Relaxed structures: Fm-3m CdO(100) on P21/c ZrO2(11-1)

4 cells of CdO(100) on 1 of ZrO2(11-1), with [01-1] along [101]; the film is strained by +2.1% and −1.6% in the plane and +0.0% along its normal. The learned potential PET-MAD placed the film on the substrate, for up to three pairs of terminations. DFT then relaxed up to 6 Å on each side of the interface, with the rest of the substrate held and the rest of the film rigid, and the same atoms of each slab alone.

The strained slab of Fm-3m CdO(100) alone (40 Cd and 40 O atoms), relaxed in r2SCAN+rVV10:
80
Lattice="6.7735 0 0 3.2502 6.5664 0 0 0 34.56" pbc="T T F"
Cd 2.299 1.542 6.75
Cd 5.686 1.542 6.75
O 3.949 3.184 6.732
O 7.336 3.184 6.732
Cd 5.618 4.825 6.75
Cd 9.005 4.825 6.75
O 3.899 6.466 6.732
O 7.286 6.466 6.731
O 2.3 1.542 9.069
O 5.686 1.542 9.069
Cd 3.958 3.184 9.066
Cd 7.345 3.184 9.066
O 5.618 4.825 9.069
O 9.005 4.825 9.069
Cd 3.891 6.467 9.066
Cd 7.277 6.467 9.066
Cd 2.3 1.542 11.398
Cd 5.686 1.542 11.398
O 3.959 3.184 11.398
O 7.346 3.184 11.398
Cd 5.618 4.826 11.398
Cd 9.005 4.826 11.398
O 3.891 6.467 11.398
O 7.277 6.467 11.398
O 2.3 1.542 13.751
O 5.686 1.542 13.751
Cd 3.959 3.184 13.751
Cd 7.346 3.184 13.751
O 5.618 4.826 13.751
O 9.005 4.826 13.751
Cd 3.891 6.467 13.751
Cd 7.277 6.467 13.751
Cd 2.3 1.542 16.104
Cd 5.686 1.542 16.104
O 3.959 3.184 16.104
O 7.346 3.184 16.104
Cd 5.618 4.826 16.104
Cd 9.005 4.826 16.104
O 3.891 6.467 16.104
O 7.277 6.467 16.104
O 2.3 1.542 18.457
O 5.686 1.542 18.457
Cd 3.959 3.184 18.457
Cd 7.346 3.184 18.457
O 5.618 4.826 18.457
O 9.005 4.826 18.457
Cd 3.891 6.467 18.457
Cd 7.277 6.467 18.457
Cd 2.3 1.542 20.81
Cd 5.686 1.542 20.81
O 3.959 3.184 20.81
O 7.346 3.184 20.81
Cd 5.618 4.826 20.81
Cd 9.005 4.826 20.81
O 3.891 6.467 20.81
O 7.277 6.467 20.81
O 2.3 1.542 23.163
O 5.686 1.542 23.163
Cd 3.959 3.184 23.163
Cd 7.346 3.184 23.163
O 5.618 4.826 23.163
O 9.005 4.826 23.163
Cd 3.891 6.467 23.163
Cd 7.277 6.467 23.163
Cd 2.299 1.541 25.496
Cd 5.686 1.541 25.496
O 3.958 3.184 25.487
O 7.345 3.184 25.487
Cd 5.617 4.824 25.496
Cd 9.004 4.824 25.496
O 3.89 6.467 25.487
O 7.277 6.467 25.487
O 2.297 1.541 27.821
O 5.684 1.541 27.821
Cd 3.959 3.182 27.814
Cd 7.346 3.182 27.814
O 5.616 4.824 27.821
O 9.002 4.824 27.821
Cd 3.89 6.465 27.814
Cd 7.277 6.465 27.814
